Relaxed surfaces of SnNi6Sb (Pmm2)

Miller indices refer to the conventional cell with roughly a = 5.3 Å, b = 4.2 Å, c = 4.5 Å. A slab's termination, or an adsorbate's site, needn't be the most stable one. Unless it was free, the lattice is the bulk crystal's, which may come from another functional.

A (010) slab (12 Ni, 2 Sb and 2 Sn atoms), relaxed in RPBE with the first 8 atoms held:
16
Lattice="4.5887 0 0 0 5.3807 0 0 0 20.763" pbc="T T F"
Sn 4.575 0 5.729
Ni 2.279 1.375 5.952
Ni 4.52 2.69 5.953
Ni 2.279 4.005 5.952
Ni 1.643 0 8.051
Ni 3.842 1.362 8.051
Sb 1.562 2.69 8.051
Ni 3.842 4.019 8.051
Sn 4.535 0 10.169
Ni 2.254 1.384 10.236
Ni 4.482 2.69 10.218
Ni 2.254 3.997 10.236
Ni 1.58 0 12.289
Ni 3.826 1.313 12.31
Ni 3.826 4.067 12.31
Sb 1.526 2.69 12.502

A (010) slab with Cl added as an adsorbate (1 Cl, 24 Ni, 4 Sb and 4 Sn atoms), relaxed in RPBE with the first 16 atoms held:
33
Lattice="4.5887 5.3807 0 -4.5887 5.3807 0 0 0 20.763" pbc="T T F"
Sb 1.539 2.69 5.779
Sb 1.539 8.071 5.779
Ni -0.755 1.323 5.939
Ni -0.755 4.057 5.939
Ni -0.755 6.704 5.939
Ni -0.755 9.438 5.939
Ni -2.989 5.381 5.961
Ni 1.6 5.381 5.961
Ni -0.1 2.69 8.051
Ni -2.318 4.025 8.051
Ni 2.271 4.025 8.051
Sn -0.041 5.381 8.051
Sn 4.548 5.381 8.051
Ni -2.318 6.736 8.051
Ni 2.271 6.736 8.051
Ni -0.1 8.071 8.051
Ni -0.756 1.351 10.216
Sb 1.572 2.69 10.155
Ni -0.756 4.029 10.216
Ni -2.924 5.362 10.219
Ni 1.664 5.399 10.219
Sb 1.561 8.071 10.19
Ni -0.723 6.735 10.254
Ni -0.723 9.408 10.254
Ni 0.016 2.69 12.252
Ni 2.289 3.987 12.297
Ni -2.3 6.774 12.297
Ni -2.319 4.022 12.366
Ni 2.27 6.739 12.366
Ni -0.042 8.071 12.401
Sn -0.025 0.044 12.476
Sn -0.025 5.336 12.476
Cl 1.661 8.071 14.152

A (010) slab with Cl added as an adsorbate (1 Cl, 24 Ni, 4 Sb and 4 Sn atoms), relaxed in RPBE with the first 16 atoms held:
33
Lattice="4.5887 5.3807 0 -4.5887 5.3807 0 0 0 20.763" pbc="T T F"
Sn -0.014 5.381 5.729
Sn 4.575 5.381 5.729
Ni -0.069 2.69 5.953
Ni -2.31 4.005 5.952
Ni 2.279 4.005 5.952
Ni -2.31 6.756 5.952
Ni 2.279 6.756 5.952
Ni -0.069 8.071 5.953
Ni -0.747 1.362 8.051
Sb 1.562 2.69 8.051
Ni -0.747 4.019 8.051
Ni -2.945 5.381 8.051
Ni 1.643 5.381 8.051
Ni -0.747 6.743 8.051
Sb 1.562 8.071 8.051
Ni -0.747 9.399 8.051
Ni -0.116 2.709 10.23
Ni -2.321 4.012 10.21
Sn -0.049 5.381 10.192
Sn 4.526 5.381 10.156
Ni -2.321 6.75 10.21
Ni -0.116 8.052 10.23
Ni 2.245 4.017 10.252
Ni 2.245 6.745 10.252
Ni -3.085 5.381 12.247
Ni -0.772 1.307 12.311
Ni -0.772 9.455 12.311
Sb 1.545 2.642 12.44
Ni -0.765 4.048 12.369
Ni 1.569 5.381 12.39
Ni -0.765 6.713 12.369
Sb 1.545 8.12 12.44
Cl -0.137 5.381 14.152
